Relaxed structures: Cmcm ScGe(010) on Pm-3m CoAl(110)

3 cells of ScGe(010) on 4 of CoAl(110), with [100] along [1-10]; the film is strained by −0.1% and −0.6% in the plane and +0.3% along its normal. The learned potential PET-MAD placed the film on the substrate, for up to three pairs of terminations. DFT then relaxed up to 6 Å on each side of the interface, with the rest of the substrate held and the rest of the film rigid, and the same atoms of each slab alone.

The interface (24 Al, 24 Co, 18 Ge and 18 Sc atoms), relaxed in r2SCAN+rVV10:
84
Lattice="0 3.9832 0 -11.266 0 0 0 0 38.4" pbc="T T F"
Al -9.857 0.005 6.681
Al -7.041 0.005 6.681
Al -4.224 0.005 6.681
Al -1.408 0.005 6.681
Co -8.449 1.994 6.84
Co -5.632 1.994 6.84
Co -2.816 1.994 6.84
Co 0.001 1.994 6.84
Al -9.858 1.991 8.731
Al -7.041 1.991 8.731
Al -4.225 1.991 8.731
Al -1.408 1.991 8.731
Co -8.449 3.982 8.777
Co -5.633 3.982 8.777
Co -2.816 3.982 8.777
Co 0 3.982 8.777
Al -9.858 0 10.724
Al -7.042 0 10.724
Al -4.225 0 10.724
Al -1.409 0 10.724
Co -8.449 1.992 10.734
Co -5.633 1.992 10.734
Co -2.816 1.992 10.734
Co 0 1.992 10.734
Co -8.441 0 12.713
Co -5.633 0 12.736
Co -2.825 0 12.713
Co 0 0 12.697
Al -9.86 1.992 12.719
Al -7.043 1.992 12.736
Al -4.223 1.992 12.736
Al -1.405 1.992 12.719
Al -9.864 0 14.666
Al -7.037 0 14.744
Al -4.228 0 14.744
Al -1.401 0 14.666
Co -8.468 1.992 14.694
Co -5.633 1.992 14.745
Co -2.797 1.992 14.694
Co 0 1.992 14.708
Co -8.521 0 16.618
Co -2.744 0 16.618
Co 0 0 16.579
Al -7.12 1.992 16.712
Al -4.144 1.992 16.711
Co -5.632 0 16.798
Al -9.873 1.992 16.904
Al -1.392 1.992 16.904
Sc -7.659 0.001 18.946
Sc -3.603 0.001 18.946
Ge -5.631 1.993 18.92
Sc -11.264 0.001 19
Ge -9.455 1.993 19.768
Ge -1.806 1.993 19.769
Ge -7.473 1.993 21.39
Ge -3.788 1.993 21.39
Ge -11.263 1.993 21.503
Sc -5.63 0.002 21.81
Sc -9.351 0.002 21.911
Sc -1.909 0.002 21.911
Sc -11.263 1.993 24.18
Sc -7.508 1.993 24.18
Sc -3.753 1.993 24.18
Ge -9.386 0.002 24.654
Ge -5.63 0.002 24.654
Ge -1.875 0.002 24.654
Ge -11.264 0.002 26.464
Ge -7.508 0.002 26.464
Ge -3.753 0.002 26.464
Sc -9.386 1.993 26.938
Sc -5.63 1.993 26.938
Sc -1.875 1.993 26.938
Sc -7.515 0.002 29.209
Sc -3.759 0.002 29.209
Sc -0.004 0.002 29.209
Ge -9.393 1.994 29.683
Ge -5.637 1.994 29.683
Ge -1.882 1.994 29.683
Ge -7.516 1.998 31.585
Ge -3.761 1.998 31.585
Ge -0.006 1.998 31.585
Sc -9.394 0.006 31.83
Sc -5.638 0.006 31.83
Sc -1.883 0.006 31.83

The strained slab of Cmcm ScGe(010) alone (18 Ge and 18 Sc atoms), relaxed in r2SCAN+rVV10:
36
Lattice="0 3.9832 0 -11.266 0 0 0 0 25.6" pbc="T T F"
Sc -11.26 0.006 6.521
Sc -7.505 0.006 6.521
Sc -3.749 0.006 6.521
Ge -9.382 1.997 6.746
Ge -5.627 1.997 6.746
Ge -1.872 1.997 6.746
Ge -11.26 1.996 8.671
Ge -7.504 1.996 8.671
Ge -3.749 1.996 8.671
Sc -9.382 0.004 9.138
Sc -5.627 0.004 9.138
Sc -1.871 0.004 9.138
Sc -11.258 1.995 11.421
Sc -7.503 1.995 11.421
Sc -3.748 1.995 11.421
Ge -9.381 0.004 11.895
Ge -5.625 0.004 11.895
Ge -1.87 0.004 11.895
Ge -11.258 0.004 13.705
Ge -7.503 0.004 13.705
Ge -3.748 0.004 13.705
Sc -9.381 1.995 14.179
Sc -5.625 1.995 14.179
Sc -1.87 1.995 14.179
Sc -11.265 0.004 16.451
Sc -7.509 0.004 16.451
Sc -3.754 0.004 16.451
Ge -9.387 1.996 16.924
Ge -5.632 1.996 16.924
Ge -1.877 1.996 16.924
Ge -7.511 1.999 18.826
Ge -3.756 1.999 18.826
Ge -0.001 1.999 18.826
Sc -9.389 0.008 19.071
Sc -5.633 0.008 19.071
Sc -1.878 0.008 19.071
